Relaxed surfaces of IrNb3Ga2O12 (P21/c)

Miller indices refer to the conventional cell with roughly a = 6.1 Å, b = 4.7 Å, c = 14.4 Å, beta = 102.2°. A slab's termination, or an adsorbate's site, needn't be the most stable one. Unless it was free, the lattice is the bulk crystal's, which may come from another functional.

A (001) slab (4 Ga, 2 Ir, 6 Nb and 24 O atoms), relaxed in r2SCAN with the first 16 atoms held:
36
Lattice="4.7146 0 0 0 5.9974 0 0 0 28.4216" pbc="T T F"
O 3.775 4.461 11.648
O 3.744 1.574 11.65
O 1.422 3.005 12.121
O 1.438 5.948 12.12
Ga 2.336 1.51 13.059
Nb 2.338 4.493 13.061
O 3.253 0.004 13.952
O 3.26 3.031 13.988
O 0.903 1.479 14.433
O 0.896 4.506 14.47
Nb 4.696 0.018 15.361
Ga 4.693 3.001 15.363
O 3.779 1.505 16.3
O 3.795 4.56 16.301
O 1.418 0.049 16.773
O 1.387 2.937 16.771
O 1.899 3.006 7.332
O 1.754 5.962 7.296
Nb 2.222 1.437 8.256
Ga 2.349 4.5 8.432
O 3.437 0.006 9.112
O 3.444 2.979 9.22
O 0.996 1.509 9.704
O 1.014 4.434 9.766
Ir 0.025 0.003 10.66
Nb 4.644 2.993 10.695
Nb 2.287 1.518 17.727
Ir 2.382 4.507 17.762
O 3.371 0.076 18.656
O 3.353 3.001 18.718
O 1.087 1.532 19.201
O 1.08 4.505 19.31
Ga 4.707 0.011 19.99
Nb 4.579 3.073 20.165
O 4.257 1.504 21.09
O 4.111 4.546 21.125

A (013) slab (16 Ga, 8 Ir, 24 Nb and 96 O atoms), relaxed in r2SCAN with the first 60 atoms held:
144
Lattice="5.9974 0 0 -2.9737 19.9617 0 0 0 27.4922" pbc="T T F"
O 1.479 8.683 12.045
O 1.536 1.998 12.066
O 4.424 1.975 12.087
Ir 0 3.341 12.083
Nb 2.999 3.341 12.083
O 1.574 4.706 12.079
O 4.461 4.683 12.099
Ga 1.51 6.698 12.083
Nb 4.493 6.698 12.086
O 4.506 8.714 12.066
Nb 0.018 9.991 12.052
Ga 3.001 9.994 12.052
O -1.438 11.293 12.083
O 1.505 11.303 12.072
Ir -1.487 13.321 12.083
Nb 1.512 13.321 12.083
O 1.518 15.339 12.094
O -1.536 15.35 12.082
Ga 0.023 16.649 12.113
Nb 3.006 16.652 12.113
O -1.483 17.929 12.099
O 1.544 17.959 12.12
Nb -1.469 19.945 12.079
Ga 1.514 19.945 12.082
O 0.049 0.009 13.381
O 0.004 6.679 13.363
O 3.031 6.699 13.394
O 0.087 13.312 13.448
O 2.974 13.332 13.425
O 0.018 19.959 13.391
O 2.937 9.99 14.044
O -0.049 3.332 14.111
O 3.005 3.343 14.101
O 0.049 9.97 14.067
O -0.007 16.603 14.098
O 3.02 16.624 14.129
Ir 0 0 15.41
Nb 2.999 0 15.41
O 4.461 1.343 15.426
O 1.574 1.366 15.406
Ga 1.51 3.358 15.41
Nb 4.493 3.357 15.413
O 1.479 5.343 15.372
O 4.506 5.374 15.393
Nb 0.018 6.65 15.379
Ga 3.001 6.654 15.379
O 1.505 7.963 15.399
O 4.56 7.952 15.41
Ir -1.487 9.981 15.41
Nb 1.512 9.981 15.41
O -1.536 12.01 15.409
O 1.518 11.999 15.421
Ga 0.023 13.308 15.44
Nb 3.006 13.311 15.44
O -1.483 14.588 15.426
O 1.544 14.619 15.447
Nb -1.469 16.604 15.406
Ga 1.514 16.604 15.409
O -1.438 18.619 15.393
O 1.45 18.596 15.413
O -0.072 16.652 7.288
O 2.957 10.035 7.443
O -0.049 3.336 7.463
O 2.991 3.277 7.581
O -0.024 10.063 7.582
O 2.918 16.694 7.596
O 1.433 1.165 8.549
Nb 1.415 3.226 8.515
O 1.56 5.339 8.516
Nb 4.401 9.97 8.518
O -1.592 12.157 8.476
O 1.447 14.547 8.507
Nb 1.295 16.603 8.49
O 1.402 18.733 8.545
O 4.422 7.917 8.597
O 1.608 8.009 8.555
O 1.522 12.117 8.616
O 4.563 1.244 8.654
O 4.426 5.425 8.657
Ir 0.045 6.685 8.738
O -1.437 14.638 8.697
O -1.444 18.711 8.669
Ga 4.488 3.29 8.763
Ga 1.501 10.036 8.76
Nb -0.033 13.2 8.833
Ir -1.483 16.664 8.788
Ga 2.992 0.103 8.922
Nb 2.92 6.622 8.922
Ga 2.987 13.44 8.869
Nb 2.953 19.783 8.882
O 0.037 3.335 10.054
O 3.012 3.32 10.136
O 3.036 10.041 10.075
O 0.022 10.062 10.101
O 0.133 16.621 10.118
O 2.998 16.722 10.154
O -0.141 6.679 10.671
O 0.016 13.269 10.707
O 2.946 13.344 10.738
O 2.923 6.678 10.793
O 2.991 19.897 10.754
O 0.017 19.957 10.787
O 3.007 3.345 16.705
O 0.033 3.405 16.738
O 0.101 16.624 16.7
O 0.078 9.959 16.754
O 3.008 10.034 16.785
O 3.165 16.623 16.821
O 0.025 6.58 17.338
O 2.985 0.021 17.357
O 5.96 0.006 17.438
O 2.891 6.681 17.374
O 3.001 13.24 17.391
O -0.012 13.261 17.417
Ga 3.005 3.238 18.57
Nb 0.07 3.52 18.61
Ga 0.036 9.862 18.623
Nb 0.103 16.68 18.57
Ga 1.509 0.05 18.73
Ir 4.507 6.638 18.705
Nb 3.056 10.102 18.659
Ga 1.523 13.266 18.732
O 1.434 2.097 18.838
O 4.468 4.591 18.823
O 4.461 8.664 18.795
Ir 2.979 16.617 18.754
O -1.402 17.877 18.835
O 4.564 2.175 18.943
O 1.621 4.569 18.947
O 1.501 11.185 18.876
O 1.415 15.293 18.937
O -1.399 15.385 18.895
Nb 4.583 0.115 18.977
Nb 1.729 6.699 19.003
O 1.577 8.755 18.986
O -1.382 11.145 19.016
Nb -1.377 13.332 18.974
O 1.464 17.963 18.976
O 3.007 0.064 19.912
O 0.105 6.608 19.897
O 3.047 13.239 19.91
O 0.049 0.004 20.03
O 0.067 13.267 20.049
O 3.096 6.65 20.205

A (012) slab (12 Ga, 6 Ir, 18 Nb and 72 O atoms), relaxed in r2SCAN with the first 42 atoms held:
108
Lattice="5.9974 0 0 -2.9737 16.9509 0 0 0 27.7864" pbc="T T F"
O 1.574 1.338 11.662
O 4.461 1.32 11.687
Ir 0 0 11.934
Nb 2.999 0 11.934
O -1.438 15.631 12.182
O 1.45 15.612 12.206
O 0.004 3.524 12.535
O 3.031 3.551 12.561
O 0.049 6.89 12.579
O 2.937 6.905 12.552
Nb -1.469 13.658 12.59
Ga 1.514 13.659 12.593
O -1.483 11.685 13.005
O 1.544 11.719 13.019
Ga 0.023 10.433 13.27
Nb 3.006 10.436 13.269
O 1.518 9.145 13.508
O -1.536 9.153 13.494
O -0.049 0.39 13.925
O 3.005 0.399 13.913
Nb 1.512 7.164 13.893
Ir 4.511 7.164 13.893
O 0.018 13.929 13.874
O 3.073 13.939 13.861
O 1.505 5.183 14.278
O 4.56 5.175 14.292
Nb 0.018 3.892 14.517
Ga 3.001 3.896 14.516
O 1.479 2.609 14.767
O 4.506 2.643 14.781
Ga 1.51 0.67 15.193
Nb 4.493 0.67 15.197
O 0.087 7.423 15.234
O 2.974 7.439 15.208
O -0.007 10.778 15.226
O 3.02 10.804 15.252
O 1.488 15.648 15.605
O -1.4 15.667 15.58
Nb 0.025 14.328 15.852
Ir 3.024 14.328 15.852
O -1.438 13.009 16.099
O 1.45 12.99 16.124
O 1.606 3.557 7.223
O 0.068 15.95 7.53
O 3.021 15.975 7.478
O 4.508 3.783 7.555
Ir 0.071 2.536 7.987
Nb 3.065 2.793 8.125
O 1.63 1.264 8.166
O 4.4 1.322 8.176
Nb -1.47 16.284 8.449
O -0.015 9.359 8.615
Ga 1.542 16.357 8.667
O 2.955 9.479 8.811
O -1.449 14.084 8.889
O 1.5 14.145 8.995
O 1.474 11.744 9.339
Nb 3.003 13.117 9.433
Ga -0.001 12.955 9.512
O -1.551 11.678 9.567
Nb 1.387 9.768 9.722
O -0.255 2.885 9.836
O 2.918 3.112 10.028
Ir -1.478 9.705 10.024
O 3.038 16.487 9.973
O 0.037 16.53 10.056
O 1.523 7.576 10.157
O 4.409 7.669 10.293
O 4.504 5.246 10.675
Nb -0.027 6.656 10.687
O 1.387 5.162 10.768
Ga 2.945 6.382 10.753
Nb 4.556 3.236 11.24
O 0.149 9.96 11.332
O 2.971 10.032 11.311
O 0.016 13.391 11.331
O 2.996 13.439 11.288
Ga 1.556 3.279 11.4
O 3.002 0.903 16.495
O 0.024 0.964 16.548
O 0.032 4.199 16.462
O 2.887 4.3 16.471
Ga 1.535 11.096 16.48
Nb -1.388 11.116 16.739
Nb 3.047 7.926 17.043
Ga 0.028 7.64 17.092
O 1.501 8.977 17.077
O -1.378 8.963 17.226
O 4.455 6.498 17.468
O 1.577 6.639 17.655
O 3.054 11.203 17.715
Ir 4.501 4.504 17.788
O 0.088 11.299 17.786
O 2.994 14.719 17.834
O 0.033 14.821 17.774
Nb 1.724 4.66 18.054
Ga 2.989 1.162 18.326
Nb 0.059 1.495 18.329
O 1.614 2.534 18.42
O 4.438 2.51 18.353
O 1.436 0.118 18.915
O 4.53 0.173 19.011
O 0.101 4.695 18.965
Ga -1.478 15.128 19.025
O 3.086 4.797 19.257
Nb 1.56 15.168 19.259
O 0.016 14.877 20.214
O 3.042 14.922 20.283

A (010) slab (12 Ga, 6 Ir, 18 Nb and 72 O atoms), relaxed in r2SCAN with the first 44 atoms held:
108
Lattice="5.9974 0 0 -2.9737 14.0863 0 0 0 28.5074" pbc="T T F"
O -1.536 8.474 11.637
O 1.518 8.475 11.653
O -1.438 13.127 11.657
O 1.45 13.125 11.688
O 3.005 1.432 12.14
O 0.049 6.084 12.135
O 2.937 6.082 12.105
O -0.049 1.431 12.156
O -0.007 10.787 12.172
O 3.02 10.824 12.179
Ga 1.51 2.37 13.054
Nb 4.493 2.372 13.056
Ir -1.487 7.043 13.075
Nb 1.512 7.043 13.075
Nb -1.469 11.715 13.094
Ga 1.514 11.717 13.096
O 0.004 3.263 13.971
O 3.031 3.299 13.978
O 0.087 8.004 14.046
O 2.974 8.002 14.015
O 0.018 12.654 14.01
O 3.073 12.655 13.995
O 1.574 0.961 14.462
O 4.461 0.959 14.493
O 1.505 5.611 14.497
O 4.56 5.612 14.513
O -1.483 10.306 14.537
O 1.544 10.342 14.53
Ir 0 0 15.432
Nb 2.999 0 15.432
Nb 0.018 4.671 15.414
Ga 3.001 4.674 15.411
Ga 0.023 9.413 15.454
Nb 3.006 9.415 15.451
O 1.479 3.744 16.335
O 4.506 3.78 16.328
O -1.536 8.474 16.352
O 1.518 8.475 16.368
O -1.438 13.127 16.372
O 1.45 13.125 16.403
O 0.049 6.084 16.85
O 2.937 6.082 16.819
O -0.049 1.431 16.87
O 3.005 1.432 16.854
O 2.992 1.819 7.339
O 0.026 6.4 7.295
O 2.927 6.628 7.302
O 0.041 1.848 7.366
O 3.032 11.052 7.398
O 0.067 11.196 7.413
Nb 4.499 2.234 8.287
Nb -1.492 11.563 8.334
Nb 1.425 6.877 8.375
Ir -1.494 7.219 8.378
Ga 1.539 2.379 8.485
Ga 1.551 11.685 8.511
O 3.055 12.799 9.146
O 0.019 3.452 9.184
O 3.061 3.47 9.213
O 2.942 8.169 9.23
O 0.045 12.82 9.241
O 0.155 8.158 9.253
O 4.496 0.998 9.735
O -1.233 5.876 9.714
O 1.57 1.016 9.796
O 1.567 5.626 9.804
O -1.461 10.349 9.798
O 1.546 10.415 9.895
Nb -0.1 4.701 10.648
Ir 0.008 0.023 10.69
Nb 2.984 9.344 10.742
Ga 0.035 9.434 10.732
Nb 0.025 14.021 10.717
Ga 2.885 4.566 10.773
O 1.404 3.746 11.611
O 4.458 3.806 11.602
O -0.082 10.789 16.896
O 2.971 10.85 16.906
Ga 1.398 11.609 17.735
Nb 4.471 2.301 17.765
Ga 1.522 2.391 17.775
Nb 1.512 6.978 17.79
Ir -1.479 7.066 17.817
Nb -1.586 11.744 17.86
O 3.033 3.372 18.613
O 0.026 3.306 18.709
O 0.084 8.059 18.712
O 0.08 12.669 18.704
O 3.01 8.041 18.773
O -2.719 12.919 18.794
O 1.641 1.115 19.255
O 4.429 1.125 19.277
O 1.532 5.777 19.266
O -1.468 10.495 19.323
O 1.574 10.514 19.295
O 4.542 5.756 19.361
Ga 3.038 4.642 19.996
Ga 0.052 9.422 20.023
Ir -0.007 0.176 20.13
Nb -0.062 13.92 20.133
Nb -0.005 4.52 20.173
Nb 3.012 9.277 20.221
O 4.519 4.009 21.109
O 1.554 4.152 21.094
O -1.446 8.891 21.141
O 1.505 8.862 21.168
O -1.461 13.444 21.213
O 1.441 13.671 21.205
